Relaxed crystal structures

Ca4LaV3O13 (P21/m), relaxed in r2SCAN+U:
{"group": "P2_1/m", "cell": {"a": 9.812, "b": 6.979, "c": 9.832, "beta": 119.9}, "sites": [["Ca", "4f", 0.3355, 0.003, 0.6701], ["La", "2e", 0.2028, 0.25, 0.9931], ["Ca", "2e", -0.0137, 0.25, 0.2315], ["Ca", "2e", 0.7665, 0.25, 0.76], ["V", "2e", 0.405, 0.25, 0.3761], ["V", "2e", 0.6203, 0.25, 0.0325], ["V", "2e", 0.969, 0.25, 0.5958], ["O", "2e", 0.3346, 0.25, 0.5024], ["O", "2e", 0.5019, 0.25, 0.8348], ["O", "2e", 0.1664, 0.25, 0.6664], ["O", "2e", 0.6072, 0.25, 0.471], ["O", "2e", 0.5205, 0.25, 0.1341], ["O", "2e", 0.8602, 0.25, 0.3941], ["O", "4f", 0.3375, 0.058, 0.2518], ["O", "4f", 0.7422, 0.0559, 0.0957], ["O", "4f", 0.9197, 0.0583, 0.6695], ["O", "2e", -0.0127, 0.25, 0.0013]]}

NaCa3CeV3O13 (P-1), relaxed in r2SCAN+U:
{"group": "P-1", "cell": {"a": 9.633, "b": 7.028, "c": 9.668, "alpha": 88.96, "beta": 120.6, "gamma": 92.73}, "sites": [["Na", "2i", 0.323, 0.0099, 0.676], ["Ca", "2i", 0.3445, 0.5001, 0.6449], ["Ce", "2i", 0.2231, 0.2484, 0.9933], ["Ca", "2i", 1.0064, 0.2348, 0.2482], ["Ca", "2i", 0.7677, 0.2703, 0.7743], ["V", "2i", 0.3958, 0.2229, 0.3745], ["V", "2i", 0.6257, 0.2541, 0.0166], ["V", "2i", 0.9757, 0.2712, 0.6089], ["O", "2i", 0.2949, 0.2254, 0.4752], ["O", "2i", 0.5149, 0.2495, 0.8161], ["O", "2i", 0.1804, 0.3106, 0.7076], ["O", "2i", 0.6005, 0.2218, 0.4903], ["O", "2i", 0.5159, 0.3023, 0.1075], ["O", "2i", 0.8828, 0.2315, 0.4071], ["O", "2i", 0.3164, 0.0538, 0.2235], ["O", "2i", 0.3573, 0.4276, 0.2636], ["O", "2i", 0.7249, 0.0456, 0.0869], ["O", "2i", 0.78, 0.4196, 0.0608], ["O", "2i", 0.9517, 0.094, 0.7192], ["O", "2i", 0.8877, 0.4594, 0.6395], ["O", "2i", 1.0296, 0.2619, 0.0126]]}

Ca4LaV3O13 (P-3), relaxed in r2SCAN+U:
{"group": "P-3", "cell": {"a": 9.83, "c": 7.04}, "sites": [["La", "2d", "1/3", "2/3", -0.004], ["Ca", "2d", "1/3", "2/3", 0.4922], ["Ca", "6g", 0.2234, 1.0065, 0.2505], ["V", "6g", 0.4051, 0.3739, 0.257], ["O", "6g", 0.3293, 0.4973, 0.2528], ["O", "6g", 0.6076, 0.4723, 0.2679], ["O", "6g", 0.3613, 0.2634, 0.0547], ["O", "6g", 0.3334, 0.2487, 0.4414], ["O", "2c", 0, 0, 0.2399]]}

Ca4NdV3O13 (P-3), relaxed in r2SCAN+U:
{"group": "P-3", "cell": {"a": 9.849, "c": 6.956}, "sites": [["Nd", "2d", "1/3", "2/3", 0.9951], ["Ca", "2d", "1/3", "2/3", 0.4909], ["Ca", "6g", 0.2254, 0.0106, 0.2507], ["V", "6g", 0.4094, 0.3767, 0.2533], ["O", "6g", 0.3395, 0.5043, 0.2476], ["O", "6g", 0.6115, 0.472, 0.2635], ["O", "6g", 0.3633, 0.2643, 0.0504], ["O", "6g", 0.3365, 0.2534, 0.4421], ["O", "2c", 0, 0, 0.2411]]}

KCa3CeV3O13 (P-1), relaxed in r2SCAN+U:
{"group": "P-1", "cell": {"a": 9.632, "b": 7.186, "c": 9.739, "alpha": 90.03, "beta": 119.64, "gamma": 90.02}, "sites": [["K", "2i", 0.3267, -0.0081, 0.664], ["Ca", "2i", 0.3343, 0.4947, 0.6646], ["Ce", "2i", 0.2249, 0.2516, 0.9969], ["Ca", "2i", 0.0074, 0.246, 0.2456], ["Ca", "2i", 0.7623, 0.2451, 0.7623], ["V", "2i", 0.391, 0.263, 0.3704], ["V", "2i", 0.6322, 0.2584, 0.0159], ["V", "2i", 0.9791, 0.2675, 0.6123], ["O", "2i", 0.2897, 0.2705, 0.4707], ["O", "2i", 0.5297, 0.2647, 0.8181], ["O", "2i", 0.1846, 0.276, 0.7199], ["O", "2i", 0.5936, 0.2837, 0.4837], ["O", "2i", 0.5132, 0.288, 0.1023], ["O", "2i", 0.8916, 0.294, 0.4103], ["O", "2i", 0.3349, 0.0724, 0.2472], ["O", "2i", 0.3241, 0.4363, 0.2318], ["O", "2i", 0.7451, 0.0588, 0.0782], ["O", "2i", 0.7725, 0.43, 0.0766], ["O", "2i", 0.9192, 0.0685, 0.6632], ["O", "2i", 0.9143, 0.4363, 0.6874], ["O", "2i", 0.0232, 0.2366, 0.0009]]}

Ca3CeAgV3O13 (P-1), relaxed in r2SCAN+U:
{"group": "P-1", "cell": {"a": 9.665, "b": 7.033, "c": 9.724, "alpha": 89.41, "beta": 121.03, "gamma": 93.35}, "sites": [["Ag", "2i", 0.3081, 0.0113, 0.6658], ["Ca", "2i", 0.345, 0.5052, 0.6445], ["Ce", "2i", 0.2238, 0.2487, 0.9954], ["Ca", "2i", 0.0026, 0.2338, 0.2445], ["Ca", "2i", 0.7688, 0.2747, 0.7783], ["V", "2i", 0.394, 0.2218, 0.3747], ["V", "2i", 0.6212, 0.2518, 0.0103], ["V", "2i", 0.9763, 0.2738, 0.6118], ["O", "2i", 0.2882, 0.2312, 0.4696], ["O", "2i", 0.5091, 0.2444, 0.8088], ["O", "2i", 0.1796, 0.3256, 0.7105], ["O", "2i", 0.5982, 0.2211, 0.4959], ["O", "2i", 0.5132, 0.3088, 0.0998], ["O", "2i", 0.883, 0.2362, 0.4074], ["O", "2i", 0.3109, 0.0525, 0.2222], ["O", "2i", 0.3627, 0.4254, 0.2652], ["O", "2i", 0.7218, 0.0456, 0.0812], ["O", "2i", 0.7774, 0.4158, 0.0518], ["O", "2i", 0.9589, 0.0965, 0.7246], ["O", "2i", 0.8871, 0.4579, 0.6429], ["O", "2i", 0.0311, 0.2649, 0.0151]]}

NaCa3CeV3O13 (P-1), relaxed in r2SCAN+U:
{"group": "P-1", "cell": {"a": 9.662, "b": 7, "c": 9.78, "alpha": 88.88, "beta": 120.75, "gamma": 91.8}, "sites": [["Ca", "2i", 0.3476, 0.005, 0.6902], ["Ca", "2i", 0.3414, 0.495, 0.641], ["Ce", "2i", 0.214, 0.2419, 0.9954], ["Ca", "2i", 0.0108, 0.2316, 0.2581], ["Na", "2i", 0.7658, 0.2642, 0.7687], ["V", "2i", 0.4046, 0.2239, 0.3735], ["V", "2i", 0.6308, 0.2641, 0.0265], ["V", "2i", 0.9801, 0.2609, 0.6067], ["O", "2i", 0.3087, 0.2127, 0.4816], ["O", "2i", 0.5096, 0.2648, 0.8285], ["O", "2i", 0.1844, 0.2798, 0.6921], ["O", "2i", 0.6094, 0.2238, 0.478], ["O", "2i", 0.5266, 0.2886, 0.125], ["O", "2i", 0.8819, 0.1904, 0.4109], ["O", "2i", 0.3426, 0.0517, 0.2297], ["O", "2i", 0.3543, 0.4268, 0.2636], ["O", "2i", 0.7239, 0.0487, 0.0893], ["O", "2i", 0.7809, 0.4344, 0.0821], ["O", "2i", 0.9624, 0.1057, 0.7345], ["O", "2i", 0.9029, 0.4724, 0.6149], ["O", "2i", 0.0383, 0.2535, 0.0331]]}

NaCa3CeV3O13 (P21), relaxed in r2SCAN+U:
{"group": "P2_1", "cell": {"a": 9.613, "b": 7.052, "c": 9.682, "beta": 119.81}, "sites": [["Na", "2a", 0.3262, 0.0092, 0.6593], ["Ca", "2a", 0.3293, 0.5002, 0.6626], ["Ce", "2a", 0.2226, 0.2483, 0.9947], ["Ca", "2a", 0.0068, 0.2487, 0.2442], ["Ca", "2a", 0.7611, 0.2481, 0.7597], ["V", "2a", 0.3959, 0.2511, 0.3704], ["V", "2a", 0.6292, 0.2512, 0.0209], ["V", "2a", 0.9723, 0.2521, 0.6027], ["O", "2a", 0.3044, 0.2612, 0.4804], ["O", "2a", 0.5201, 0.26, 0.8223], ["O", "2a", 0.1777, 0.2612, 0.7024], ["O", "2a", 0.6, 0.2379, 0.4778], ["O", "2a", 0.5131, 0.2367, 0.1113], ["O", "2a", 0.8777, 0.2392, 0.3983], ["O", "2a", 0.3267, 0.064, 0.2395], ["O", "2a", 0.3304, 0.435, 0.2367], ["O", "2a", 0.7569, 0.0608, 0.079], ["O", "2a", 0.7584, 0.4402, 0.0851], ["O", "2a", 0.9156, 0.0619, 0.6708], ["O", "2a", 0.9088, 0.439, 0.6669], ["O", "2a", 0.0194, 0.2496, -0.0014]]}

NaCa3CeV3O13 (P1), relaxed in r2SCAN+U:
{"group": "P1", "cell": {"a": 9.6, "b": 7.038, "c": 9.677, "alpha": 88.77, "beta": 120.15, "gamma": 92.01}, "sites": [["Na", "1a", 0.3256, 0.014, 0.6766], ["Ca", "1a", 0.6668, 0.996, 0.3163], ["Ca", "1a", 0.3388, 0.5017, 0.6432], ["Na", "1a", 0.6594, 0.5089, 0.3515], ["Ce", "1a", 0.2153, 0.2452, 0.9907], ["Ce", "1a", 0.7755, 0.75, 0.0057], ["Ca", "1a", 0.0079, 0.2394, 0.2481], ["Ca", "1a", 0.992, 0.7591, 0.7498], ["Ca", "1a", 0.7614, 0.2635, 0.7623], ["Ca", "1a", 0.2324, 0.731, 0.2282], ["V", "1a", 0.3956, 0.227, 0.3694], ["V", "1a", 0.6051, 0.7745, 0.6259], ["V", "1a", 0.6243, 0.2559, 0.017], ["V", "1a", 0.3696, 0.7428, 0.9786], ["V", "1a", 0.9778, 0.264, 0.6089], ["V", "1a", 0.0244, 0.7405, 0.3929], ["O", "1a", 0.3018, 0.2307, 0.4776], ["O", "1a", 0.7081, 0.7908, 0.5263], ["O", "1a", 0.5193, 0.2573, 0.8174], ["O", "1a", 0.4785, 0.7549, 0.1782], ["O", "1a", 0.1821, 0.3003, 0.7071], ["O", "1a", 0.8185, 0.7265, 0.2961], ["O", "1a", 0.6006, 0.2128, 0.4785], ["O", "1a", 0.4008, 0.7658, 0.5099], ["O", "1a", 0.5098, 0.2726, 0.1071], ["O", "1a", 0.4841, 0.6986, 0.8906], ["O", "1a", 0.8905, 0.2055, 0.4106], ["O", "1a", 0.1215, 0.7686, 0.5957], ["O", "1a", 0.319, 0.0528, 0.2247], ["O", "1a", 0.6736, 0.9444, 0.7731], ["O", "1a", 0.3398, 0.4242, 0.2501], ["O", "1a", 0.655, 0.5724, 0.7409], ["O", "1a", 0.7276, 0.0478, 0.0882], ["O", "1a", 0.2671, 0.9491, 0.9086], ["O", "1a", 0.7745, 0.428, 0.0746], ["O", "1a", 0.22, 0.574, 0.934], ["O", "1a", 0.9513, 0.0906, 0.7204], ["O", "1a", 0.0619, 0.9146, 0.2901], ["O", "1a", 0.8926, 0.4542, 0.6395], ["O", "1a", 0.102, 0.5439, 0.3573], ["O", "1a", 0.0188, 0.2582, 0.0068], ["O", "1a", 0.9718, 0.7418, 0.9902]]}
